Relaxed structures: Im-3m Na(110) on P42/nmc Nb4O5(100)

8 cells of Na(110) on 3 of Nb4O5(100), with [001] along [01-1]; the film is strained by −0.6% and −2.7% in the plane and +1.5% along its normal. The learned potential PET-MAD placed the film on the substrate, for up to three pairs of terminations. DFT then relaxed up to 6 Å on each side of the interface, with the rest of the substrate held and the rest of the film rigid, and the same atoms of each slab alone.

The interface (32 Na, 48 Nb and 60 O atoms), relaxed in r2SCAN+rVV10:
140
Lattice="4.8001 6.6448 0 -9.6003 6.6448 0 0 0 38.4" pbc="T T F"
O -2.609 5.024 7.418
O 2.191 5.024 7.418
O -7.424 8.257 7.404
O -2.624 8.257 7.404
O 2.177 8.257 7.404
O -2.609 11.669 7.418
Nb -6.469 6.647 7.699
Nb -1.669 6.647 7.699
Nb 3.131 6.647 7.699
Nb 1.038 1.439 8.998
O -4.585 3.322 8.998
O 0.215 3.322 8.998
Nb -3.761 5.188 9
Nb 1.039 5.188 9
Nb -3.762 8.084 8.998
Nb 1.038 8.084 8.998
O -4.585 9.966 8.998
Nb -3.761 11.833 9
O -2.407 1.901 10.416
O -2.403 4.748 10.417
O 2.397 4.748 10.417
Nb -6.201 6.65 10.358
Nb -1.4 6.65 10.358
Nb 3.4 6.65 10.358
O -7.207 8.546 10.416
O -2.407 8.546 10.416
O -2.403 11.393 10.417
O -0.015 1.419 10.943
O -4.816 5.228 10.943
O -0.016 5.228 10.943
O -4.815 8.064 10.943
O -0.015 8.064 10.943
O -4.816 11.872 10.943
Nb -0.939 3.323 10.957
Nb -5.739 9.968 10.957
Nb -0.939 9.968 10.957
Nb -3.381 4.686 12.329
Nb 1.419 4.686 12.329
O -7.205 6.644 12.326
O -2.405 6.644 12.326
O 2.395 6.644 12.326
Nb -8.181 8.603 12.329
Nb -3.381 8.603 12.329
Nb 1.419 8.603 12.329
Nb -3.381 11.33 12.329
O 0 1.418 13.738
Nb -0.985 3.322 13.679
O -4.8 5.227 13.738
O 0 5.227 13.738
O -4.8 8.062 13.738
O 0 8.062 13.738
Nb -5.785 9.967 13.679
Nb -0.985 9.967 13.679
O -4.8 11.872 13.738
O -2.4 1.905 14.226
O -2.4 4.74 14.226
O 2.4 4.74 14.226
O -7.2 8.55 14.226
O -2.4 8.55 14.226
O -2.4 11.385 14.226
Nb -6.216 6.645 14.285
Nb -1.415 6.645 14.285
Nb 3.385 6.645 14.285
Nb 0.976 1.364 15.621
O 0.012 3.319 15.645
Nb -3.822 5.293 15.635
Nb 0.963 5.285 15.626
Nb -3.818 8.003 15.625
O -4.786 9.973 15.64
O -4.784 3.32 15.654
Nb 0.97 7.998 15.662
Nb -3.818 11.924 15.658
O -2.396 4.76 17.047
O 2.408 4.786 17.032
Nb -6.255 6.646 16.99
Nb -1.422 6.631 16.989
Nb 3.399 6.654 16.952
O -2.374 8.518 17.02
O -7.191 8.571 16.992
O -2.426 1.823 17.13
O -2.399 11.393 17.071
O 0.031 1.428 17.519
O 0 5.176 17.537
O -4.806 5.253 17.517
O -4.816 8.091 17.514
Nb -1.048 3.28 17.637
O -0.006 8.032 17.571
Nb -5.806 9.994 17.622
Nb -0.974 9.969 17.642
O -4.799 11.903 17.559
Nb -3.435 4.677 18.93
Nb 1.443 4.896 18.909
Nb -8.151 8.522 18.927
Nb -3.391 8.458 18.875
O -7.42 6.679 19.031
Nb 1.329 8.678 19.05
Nb -3.367 11.246 19.004
O -2.521 6.703 19.168
O 2.228 6.569 19.438
Nb -0.77 3.358 20.192
Nb -5.648 9.86 20.212
O 0.004 5.085 20.334
Nb -0.855 10.092 20.273
O -4.776 8.136 20.356
O -4.682 11.51 20.537
O 0.304 1.745 20.572
O -4.54 5.043 20.605
O 0.158 8.489 20.792
Na -6.248 6.536 20.974
Na 3.854 6.684 21.022
Na -3.256 6.71 21.436
Na 0.876 6.548 21.645
Na -3.253 3.451 22.254
Na 1.362 2.799 22.366
Na -3.567 10.761 22.407
Na -1.031 8.47 22.936
Na -5.264 5.219 24.925
Na -1.552 5.41 25.035
Na 2.1 5.329 25.052
Na -0.558 2.048 25.153
Na -6.398 8.6 25.225
Na -2.98 8.677 25.523
Na -3.988 12.167 25.475
Na 0.861 8.594 25.613
Na -2.813 3.686 28.342
Na 0.787 3.686 28.342
Na -7.613 7.008 28.342
Na -4.013 7.008 28.342
Na -0.413 7.008 28.342
Na 3.187 7.008 28.342
Na -5.213 10.331 28.342
Na -1.613 10.331 28.342
Na -0.41 2.029 31.283
Na -5.21 5.352 31.283
Na -1.61 5.352 31.283
Na 1.99 5.352 31.283
Na -6.41 8.674 31.283
Na -2.81 8.674 31.283
Na 0.79 8.674 31.283
Na -4.01 11.996 31.283

The strained slab of Im-3m Na(110) alone (32 Na atoms), relaxed in r2SCAN+rVV10:
32
Lattice="4.8001 6.6448 0 -9.6003 6.6448 0 0 0 22.4" pbc="T T F"
Na -2.768 3.8 6.692
Na 0.834 3.787 6.682
Na -7.568 7.108 6.676
Na -3.967 7.124 6.671
Na -0.365 7.112 6.684
Na 3.232 7.122 6.682
Na -5.167 10.446 6.678
Na -1.565 10.434 6.682
Na -0.373 2.132 9.699
Na -5.166 5.456 9.693
Na -1.566 5.454 9.703
Na 2.032 5.454 9.697
Na -6.373 8.773 9.693
Na -2.775 8.774 9.695
Na 0.824 8.774 9.706
Na -3.968 12.096 9.7
Na -2.762 3.772 12.69
Na 0.839 3.772 12.69
Na -7.562 7.094 12.69
Na -3.962 7.094 12.69
Na -0.362 7.094 12.69
Na 3.239 7.094 12.69
Na -5.162 10.417 12.69
Na -1.562 10.417 12.69
Na -0.359 2.115 15.631
Na -5.159 5.438 15.631
Na -1.559 5.438 15.631
Na 2.041 5.438 15.631
Na -6.359 8.76 15.631
Na -2.759 8.76 15.631
Na 0.841 8.76 15.631
Na -3.959 12.083 15.631

The interface (32 Na, 48 Nb and 60 O atoms), relaxed in r2SCAN+rVV10:
140
Lattice="4.8001 6.6448 0 -9.6003 6.6448 0 0 0 38.4" pbc="T T F"
O -0.077 1.556 7.701
O -4.874 5.09 7.695
O -0.074 5.09 7.695
O -4.877 8.201 7.701
O -0.077 8.201 7.701
O -4.874 11.735 7.695
Nb -0.965 3.324 8.026
Nb -5.766 9.969 8.026
Nb -0.965 9.969 8.026
O -2.398 1.931 8.169
O -2.397 4.71 8.173
O 2.403 4.71 8.173
O -7.199 8.576 8.169
O -2.398 8.576 8.169
O -2.397 11.355 8.173
Nb -6.179 6.645 8.299
Nb -1.379 6.645 8.299
Nb 3.421 6.645 8.299
Nb -3.769 5.304 9.517
Nb 1.031 5.304 9.517
Nb -8.569 7.984 9.518
Nb -3.769 7.984 9.518
Nb 1.032 7.984 9.518
Nb -3.769 11.949 9.517
O -4.766 3.32 9.644
O 0.034 3.32 9.644
O -4.766 9.965 9.644
Nb -6.186 6.647 10.912
Nb -1.386 6.647 10.912
Nb 3.414 6.647 10.912
O -2.393 1.884 10.994
O -2.393 4.763 10.996
O 2.407 4.763 10.996
O -7.194 8.529 10.994
O -2.393 8.529 10.994
O -2.393 11.408 10.996
O 0.012 1.435 11.454
O -4.789 5.211 11.453
O 0.011 5.211 11.453
O -4.788 8.079 11.454
O 0.012 8.079 11.454
O -4.789 11.856 11.453
Nb -1.008 3.323 11.591
Nb -5.808 9.968 11.591
Nb -1.008 9.968 11.591
Nb 1.415 1.964 12.889
Nb -3.385 4.681 12.889
Nb 1.415 4.681 12.889
O -7.2 6.645 12.889
O -2.4 6.645 12.889
O 2.4 6.645 12.889
Nb -3.385 8.609 12.889
Nb 1.416 8.609 12.889
Nb -3.385 11.325 12.889
Nb -0.985 3.322 14.247
Nb -5.785 9.967 14.247
Nb -0.985 9.967 14.247
O 0 1.418 14.307
O -4.8 5.227 14.307
O 0 5.227 14.307
O -4.8 8.062 14.307
O 0 8.062 14.307
O -4.8 11.872 14.307
O -2.403 1.896 14.805
O -2.384 4.749 14.793
O 2.39 4.736 14.803
Nb -6.227 6.646 14.826
O -7.198 8.542 14.781
O -2.385 8.546 14.788
O -2.396 11.388 14.786
Nb -1.408 6.647 14.855
Nb 3.362 6.636 14.87
Nb -3.79 5.3 16.176
Nb 0.968 5.288 16.229
Nb -8.618 7.994 16.169
Nb -3.779 8.012 16.186
Nb 0.966 8.022 16.227
Nb -3.81 11.923 16.18
O -0.052 3.306 16.252
O -4.824 9.969 16.258
O -0.055 9.982 16.295
Nb -6.226 6.65 17.486
Nb 3.346 6.62 17.492
O -7.134 8.569 17.494
O -2.367 11.371 17.541
O -2.352 1.883 17.6
O -2.329 4.757 17.581
Nb -1.37 6.674 17.613
O -2.335 8.593 17.593
O 2.414 4.724 17.664
O -4.79 5.242 18.024
O -0.023 1.405 18.066
O -4.764 8.09 18.052
O -4.788 11.838 18.079
Nb -0.915 3.325 18.216
O 0.052 5.194 18.171
O 0.07 8.129 18.176
Nb -5.737 9.952 18.287
Nb -0.979 10.015 18.288
Nb -8.07 8.407 19.308
Nb -3.348 5.098 19.359
Nb -3.29 8.259 19.397
Nb -3.261 11.78 19.369
Nb 1.465 4.306 19.494
Nb 1.545 8.863 19.48
O -8.304 6.679 20.546
O -3.752 6.706 20.524
Na 3.755 6.809 21.181
O 1.867 8.206 21.181
Na -5.98 6.78 21.271
Na -0.918 9.943 21.582
Na -5.005 10.101 21.582
Na -1.56 3.398 21.735
Na 0.407 6.588 21.727
Na 1.576 3.026 22.549
Na -2.946 6.655 22.59
Na 1.733 8.361 24.627
Na -3.072 11.714 24.578
Na -0.657 5.012 25.04
Na -5.476 8.323 25.017
Na 2.962 5.081 25.067
Na -4.343 4.92 25.176
Na -1.814 8.453 25.204
Na 0.418 1.581 25.316
Na -1.854 3.323 28.104
Na 1.746 3.323 28.104
Na -6.654 6.646 28.104
Na -3.054 6.646 28.104
Na 0.546 6.646 28.104
Na 4.146 6.646 28.104
Na -4.254 9.968 28.104
Na -0.654 9.968 28.104
Na 0.549 1.667 31.045
Na -4.251 4.989 31.045
Na -0.651 4.989 31.045
Na 2.949 4.989 31.045
Na -5.451 8.311 31.045
Na -1.851 8.311 31.045
Na 1.749 8.311 31.045
Na -3.051 11.634 31.045

The slab of P42/nmc Nb4O5(100) alone (48 Nb and 60 O atoms), relaxed in r2SCAN+rVV10:
108
Lattice="4.8001 6.6448 0 -9.6003 6.6448 0 0 0 25.92" pbc="T T F"
O -0.077 1.556 6.633
O -4.874 5.09 6.627
O -0.074 5.09 6.627
O -4.877 8.201 6.633
O -0.077 8.201 6.633
O -4.874 11.735 6.627
Nb -0.965 3.324 6.958
Nb -5.766 9.969 6.958
Nb -0.965 9.969 6.958
O -2.398 1.931 7.101
O -2.397 4.71 7.105
O 2.403 4.71 7.105
O -7.199 8.576 7.101
O -2.398 8.576 7.101
O -2.397 11.355 7.105
Nb -6.179 6.645 7.231
Nb -1.379 6.645 7.231
Nb 3.421 6.645 7.231
Nb -3.769 5.304 8.449
Nb 1.031 5.304 8.449
Nb -8.569 7.984 8.449
Nb -3.769 7.984 8.449
Nb 1.032 7.984 8.449
Nb -3.769 11.949 8.449
O -4.766 3.32 8.575
O 0.034 3.32 8.575
O -4.766 9.965 8.575
Nb -6.186 6.647 9.843
Nb -1.386 6.647 9.843
Nb 3.414 6.647 9.843
O -2.393 1.884 9.926
O -2.393 4.763 9.928
O 2.407 4.763 9.928
O -7.194 8.529 9.926
O -2.393 8.529 9.926
O -2.393 11.408 9.928
O 0.012 1.435 10.386
O -4.789 5.211 10.385
O 0.011 5.211 10.385
O -4.788 8.079 10.386
O 0.012 8.079 10.386
O -4.789 11.856 10.385
Nb -1.008 3.323 10.523
Nb -5.808 9.968 10.523
Nb -1.008 9.968 10.523
Nb 1.415 1.964 11.821
Nb -3.385 4.681 11.821
Nb 1.415 4.681 11.821
O -7.2 6.645 11.821
O -2.4 6.645 11.821
O 2.4 6.645 11.821
Nb -3.385 8.609 11.821
Nb 1.416 8.609 11.821
Nb -3.385 11.325 11.821
O 0 1.418 13.238
Nb -0.985 3.322 13.179
O -4.8 5.227 13.238
O 0 5.227 13.238
O -4.8 8.062 13.238
O 0 8.062 13.238
Nb -5.785 9.967 13.179
Nb -0.985 9.967 13.179
O -4.8 11.872 13.238
O -2.399 1.893 13.728
O -2.389 4.754 13.719
O 2.411 4.754 13.719
O -7.199 8.538 13.728
O -2.398 8.538 13.729
O -2.388 11.398 13.718
Nb -6.229 6.649 13.763
Nb 3.371 6.649 13.764
Nb -1.429 6.651 13.765
Nb -3.804 5.285 15.103
Nb 0.99 5.286 15.103
Nb -8.59 8.006 15.143
Nb -3.789 8.005 15.146
Nb 1.01 8.006 15.144
Nb -3.805 11.93 15.102
O -0.036 3.306 15.238
O -4.833 9.955 15.232
O -0.035 9.953 15.236
O -2.324 4.685 16.437
O 2.476 4.683 16.43
O -2.323 11.331 16.435
O -2.299 1.901 16.485
Nb -6.197 6.604 16.466
Nb -1.392 6.603 16.469
Nb 3.405 6.602 16.464
O -7.099 8.544 16.487
O -2.298 8.543 16.49
O -4.699 5.202 17.024
O 0.103 5.2 17.026
O -4.698 11.849 17.019
O -0.01 1.434 17.173
Nb -0.938 3.36 17.203
O -4.81 8.086 17.174
O -0.008 8.084 17.172
Nb -5.739 10.013 17.202
Nb -0.935 10.008 17.204
Nb -3.152 4.939 18.32
Nb 1.659 4.931 18.32
Nb -7.986 8.086 18.25
Nb -3.187 8.087 18.253
Nb 1.618 8.086 18.253
Nb -3.148 11.586 18.319
O -8.04 6.554 19.422
O -3.255 6.551 19.422
O 1.566 6.551 19.419

The interface (32 Na, 48 Nb and 60 O atoms), relaxed in r2SCAN+rVV10:
140
Lattice="4.8001 6.6448 0 -9.6003 6.6448 0 0 0 38.4" pbc="T T F"
O -8.12 6.622 7.445
O -3.32 6.622 7.445
O 1.48 6.622 7.445
Nb -3.253 4.892 8.401
Nb 1.548 4.892 8.401
Nb -8.05 8.342 8.406
Nb -3.25 8.342 8.406
Nb 1.55 8.342 8.406
Nb -3.253 11.537 8.401
Nb -0.889 3.324 9.493
Nb -5.69 9.969 9.493
Nb -0.889 9.969 9.493
O 0.016 1.414 9.643
O -4.779 5.229 9.645
O 0.021 5.229 9.645
O -4.784 8.059 9.643
O 0.017 8.059 9.643
O -4.779 11.874 9.645
O -2.324 1.943 10.223
O -2.328 4.702 10.219
O 2.473 4.702 10.219
O -7.124 8.588 10.223
O -2.324 8.588 10.223
O -2.328 11.347 10.219
Nb -6.242 6.644 10.285
Nb -1.442 6.644 10.285
Nb 3.358 6.644 10.285
O -0.112 3.321 11.47
O -4.912 9.966 11.47
O -0.112 9.966 11.47
Nb -3.812 5.282 11.584
Nb 0.989 5.282 11.584
Nb -8.612 8.006 11.582
Nb -3.811 8.006 11.582
Nb 0.989 8.006 11.582
Nb -3.812 11.927 11.584
Nb -6.224 6.647 12.92
Nb -1.423 6.647 12.92
Nb 3.377 6.647 12.92
O -2.402 1.902 12.985
O -2.4 4.745 12.987
O 2.4 4.745 12.987
O -7.202 8.547 12.985
O -2.402 8.547 12.985
O -2.4 11.39 12.987
O 0 1.418 13.46
Nb -0.985 3.322 13.519
O -4.8 5.227 13.46
O 0 5.227 13.46
O -4.8 8.062 13.46
O 0 8.062 13.46
Nb -5.785 9.967 13.519
Nb -0.985 9.967 13.519
O -4.8 11.872 13.46
Nb 1.415 1.964 14.877
Nb -3.385 4.681 14.877
Nb 1.415 4.681 14.877
O -7.2 6.645 14.877
O -2.4 6.645 14.877
O 2.4 6.645 14.877
Nb -3.385 8.609 14.877
Nb 1.416 8.609 14.877
Nb -3.385 11.325 14.877
Nb -1.006 3.325 16.184
Nb -5.805 9.966 16.182
Nb -1.001 9.966 16.182
O -0.003 1.427 16.292
O -4.803 5.213 16.292
O -0.002 5.221 16.288
O -4.802 8.072 16.291
O 0.003 8.08 16.299
O -4.802 11.858 16.293
O -2.397 1.901 16.78
O 2.404 4.746 16.776
O -2.402 4.752 16.777
O -7.201 8.537 16.777
O -2.4 8.547 16.775
O -2.399 11.386 16.778
Nb -6.214 6.638 16.854
Nb 3.386 6.645 16.857
Nb -1.413 6.651 16.853
O -4.67 3.323 18.179
O 0.159 3.313 18.159
Nb -3.821 5.314 18.221
Nb 0.99 5.327 18.206
Nb -8.615 7.961 18.218
Nb -3.812 7.964 18.212
Nb 0.998 7.975 18.236
O -4.674 9.968 18.165
Nb -3.804 11.961 18.226
Nb -1.426 6.644 19.448
Nb -6.223 6.643 19.451
Nb 3.372 6.634 19.463
O -2.437 4.711 19.6
O 2.348 4.723 19.641
O -7.239 8.562 19.613
O -2.432 1.901 19.677
Nb -1.051 3.315 19.659
O -2.455 8.558 19.655
Nb -5.86 9.976 19.688
Nb -1.082 9.957 19.688
O -2.435 11.38 19.652
O -0.096 5.171 19.994
O -4.898 8.123 20
O -0.084 8.107 20.035
O -4.882 11.811 20.033
O -0.084 1.462 20.079
O -4.885 5.172 20.097
Na -3.268 4.836 21.709
Na -8.098 8.286 21.713
Na 1.14 4.953 21.771
Na -3.667 8.436 21.773
Na -1.636 1.629 22.198
Na -6.31 5.082 22.221
Na -0.203 8.204 22.26
Na -4.895 11.666 22.255
Na -6.386 9.865 24.824
Na -0.355 3.354 24.938
Na -1.62 6.547 25.002
Na -3.939 3.324 25.121
Na 2.049 6.565 25.123
Na -5.123 6.684 25.107
Na -2.734 9.918 25.081
Na -8.713 6.681 25.17
Na -1.566 1.65 28.111
Na -6.366 4.972 28.111
Na -2.766 4.972 28.111
Na 0.834 4.972 28.111
Na -7.566 8.294 28.111
Na -3.966 8.294 28.111
Na -0.366 8.294 28.111
Na -5.166 11.617 28.111
Na -3.963 3.316 31.053
Na -0.363 3.316 31.053
Na -8.763 6.638 31.053
Na -5.163 6.638 31.053
Na -1.563 6.638 31.053
Na 2.037 6.638 31.053
Na -6.363 9.96 31.053
Na -2.763 9.96 31.053
